Relaxed structures from a DFT study of interstitial C at the (131) twin boundary in C54 TiSi2

They can include metastable forms and reference structures, such as a clean host or a free molecule. Learned potentials proposed many of the starting structures, and made any amorphous part.

A bicrystal and its third vector (CSi96Ti48), relaxed in r2SCAN:
145
Lattice="6.2638 7.4844 -0.0033 -3.5063 7.4844 -0.0011 -0.0062 -0.0068 27.602" pbc="T T T"
Ti 1.406 2.968 0.41
Si 0.345 5.362 0.405
Si -0.896 8.067 0.445
Si 3.99 8.066 0.443
Ti 2.786 10.452 0.408
Si 1.724 12.847 0.397
Si 0.213 0.784 0.937
Si 1.593 8.266 0.933
Ti -2.134 5.877 0.967
Ti 2.751 5.876 0.964
Si -1.052 3.397 1.125
Si 0.328 10.881 1.121
Ti 0.255 6.978 2.632
Ti 5.138 6.976 2.624
Si 1.456 4.509 2.738
Si -0.919 9.438 2.671
Si 3.965 9.435 2.67
Si 2.832 11.991 2.731
Ti 0.151 2.381 3.241
Si -0.995 4.834 3.232
Si 3.89 4.834 3.236
Ti 1.531 9.864 3.236
Si -2.195 7.374 3.3
Si 2.693 7.372 3.301
Ti 2.603 3.523 4.997
Si 1.427 5.998 4.975
Si 0.274 8.524 5.016
Si 5.157 8.522 5.011
Ti 3.98 11.001 4.986
Si 2.803 13.477 4.962
Ti -1.02 6.385 5.54
Ti 3.868 6.386 5.549
Si -2.174 8.858 5.508
Si 2.709 8.857 5.518
Si 0.158 3.906 5.572
Si 1.542 11.39 5.575
Si -1.119 2.501 7.216
Si 0.267 9.989 7.22
Si -2.285 5.036 7.293
Si 2.602 5.052 7.312
Ti -3.45 7.508 7.251
Ti 1.439 7.518 7.281
Ti 1.326 2.911 7.832
Si 0.151 5.387 7.812
Si 1.533 12.87 7.816
Si -1.014 7.91 7.862
Si 3.884 7.903 7.883
Ti 2.704 10.386 7.85
Si 0.014 1.547 9.525
Ti -1.122 4.025 9.539
Si -2.293 6.473 9.481
Ti 0.26 11.519 9.543
Si 2.603 6.515 9.562
Si 1.428 9.037 9.57
Si -1.041 9.4 10.026
Si 3.857 9.382 10.101
Si 1.323 4.425 10.155
Ti 0.138 6.888 10.178
Ti 5.04 6.894 10.219
Si 2.704 11.902 10.16
Ti -2.27 7.99 11.742
Si 0.027 3.088 11.798
Ti 2.67 8.051 11.925
Si 1.409 10.618 11.875
Si -1.135 5.531 11.972
Si 3.743 5.581 12.04
Si 0.24 8.578 12.129
Si 5.127 8.527 12.346
Si 1.331 5.82 12.381
Si 2.716 13.268 12.386
Ti 2.452 3.371 12.469
Ti 3.84 10.881 12.452
C -1.163 8.601 13.343
Si 0.954 2.044 14.241
Ti -0.03 4.492 14.19
Si 2.384 9.545 14.189
Ti 1.338 11.978 14.222
Si -1.301 6.884 14.285
Si 3.611 6.9 14.259
Si 1.162 6.639 14.84
Si 2.517 14.186 14.785
Ti 0.033 9.077 14.934
Ti 4.852 9.074 14.862
Si 3.796 11.535 14.942
Si 2.423 4.064 14.983
Si 3.666 5.517 16.513
Ti -2.403 7.971 16.521
Ti 2.492 7.978 16.492
Si -0.096 2.966 16.613
Si -1.21 5.493 16.552
Si 1.306 10.47 16.618
Ti 1.222 5.088 17.104
Si -1.152 10.123 17.113
Si 3.741 10.13 17.083
Ti 2.604 12.596 17.078
Si 0.053 7.564 17.188
Si 4.928 7.578 17.17
Si -0.056 1.481 18.838
Si 1.321 8.97 18.832
Ti -1.231 3.953 18.852
Si -2.408 6.432 18.886
Si 2.477 6.435 18.878
Ti 0.145 11.44 18.862
Si 0.039 6.096 19.389
Si 4.924 6.1 19.377
Ti -1.117 8.571 19.417
Ti 3.765 8.573 19.413
Si 2.591 11.059 19.438
Si 1.208 3.57 19.451
Si 2.487 4.977 21.086
Ti 1.312 7.445 21.142
Ti 6.197 7.444 21.133
Si 3.868 12.458 21.086
Si 0.151 9.916 21.17
Si 5.035 9.918 21.167
Si 1.217 2.088 21.679
Ti 0.049 4.572 21.715
Si -1.129 7.051 21.749
Si 3.757 7.053 21.74
Si 2.597 9.574 21.673
Ti 1.427 12.059 21.704
Ti 2.489 3.445 23.403
Si 1.338 5.932 23.433
Si 0.142 8.448 23.407
Si 5.028 8.448 23.407
Ti 3.868 10.929 23.402
Si 2.716 13.415 23.431
Si -1.095 5.574 23.938
Si 3.789 5.574 23.932
Si 0.044 3.055 24.003
Ti -2.294 8.068 24.03
Ti 2.592 8.07 24.028
Si 1.423 10.54 23.996
Si 1.315 4.361 25.709
Si 2.694 11.847 25.706
Ti 0.094 6.896 25.788
Ti 4.979 6.896 25.781
Si -1.008 9.357 25.843
Si 3.878 9.359 25.841
Si -2.36 6.421 26.071
Si 2.526 6.419 26.065
Si 0.026 1.67 26.179
Si 1.405 9.155 26.173
Ti -1.109 4.048 26.26
Ti 0.269 11.532 26.255

A bicrystal and its third vector (CSi48Ti24), relaxed in r2SCAN:
73
Lattice="4.885 0 0.004 1.3787 7.4844 0.002 0.0223 0.0033 27.7134" pbc="T T T"
Si 2.615 0.586 0.439
Ti 1.407 2.972 0.402
Si 5.235 5.37 0.39
Si 0.217 0.789 0.937
Ti 2.757 5.882 0.965
Si 3.835 3.403 1.116
Ti 5.143 6.982 2.625
Si 2.59 1.958 2.667
Si 1.458 4.512 2.731
Ti 5.039 2.386 3.235
Si 3.893 4.839 3.229
Si 2.696 7.377 3.296
Si 3.783 1.042 5.009
Ti 2.607 3.524 4.988
Si 1.431 6 4.967
Si 1.334 1.379 5.515
Ti 3.871 6.39 5.545
Si 5.05 3.91 5.569
Si 3.775 2.51 7.214
Ti 0.065 0.031 7.266
Si 2.606 5.047 7.299
Ti 1.332 2.912 7.845
Si 5.041 5.389 7.812
Si 2.505 0.429 7.872
Si 4.918 1.556 9.543
Si 2.603 6.488 9.505
Ti 3.78 4.034 9.552
Si 2.473 1.911 10.053
Si 1.337 4.431 10.171
Ti 5.033 6.886 10.2
Ti 1.246 0.519 11.802
Si 4.924 3.126 11.852
Si 3.766 5.538 12.02
Si 3.75 1.094 12.179
Si 1.351 5.801 12.427
Ti 2.472 3.37 12.501
C 2.374 1.118 13.412
Ti 4.896 4.506 14.249
Si 1.025 2.068 14.342
Si 3.628 6.892 14.359
Si 6.095 6.674 14.905
Ti 3.576 1.603 15.015
Si 2.476 4.088 15.034
Ti 1.158 0.497 16.624
Si 3.726 5.509 16.647
Si 4.851 2.995 16.731
Si 2.405 2.661 17.195
Ti 1.281 5.123 17.181
Si 3.602 0.1 17.28
Si 4.876 1.502 18.93
Ti 3.703 3.974 18.95
Si 2.526 6.453 18.978
Ti 2.438 1.105 19.52
Si 1.262 3.59 19.548
Si 4.974 6.112 19.487
Si 2.538 4.993 21.19
Ti 6.245 7.463 21.235
Si 3.706 2.452 21.268
Si 1.267 2.106 21.778
Ti 4.985 4.591 21.81
Si 3.805 7.07 21.844
Si 3.698 0.982 23.511
Ti 2.538 3.462 23.505
Si 1.386 5.949 23.533
Si 3.838 5.591 24.037
Ti 1.262 0.602 24.135
Si 4.978 3.074 24.101
Si 1.367 4.382 25.806
Si 2.551 1.897 25.945
Ti 5.026 6.917 25.88
Si 2.573 6.44 26.179
Si 4.963 1.691 26.284
Ti 3.827 4.072 26.361
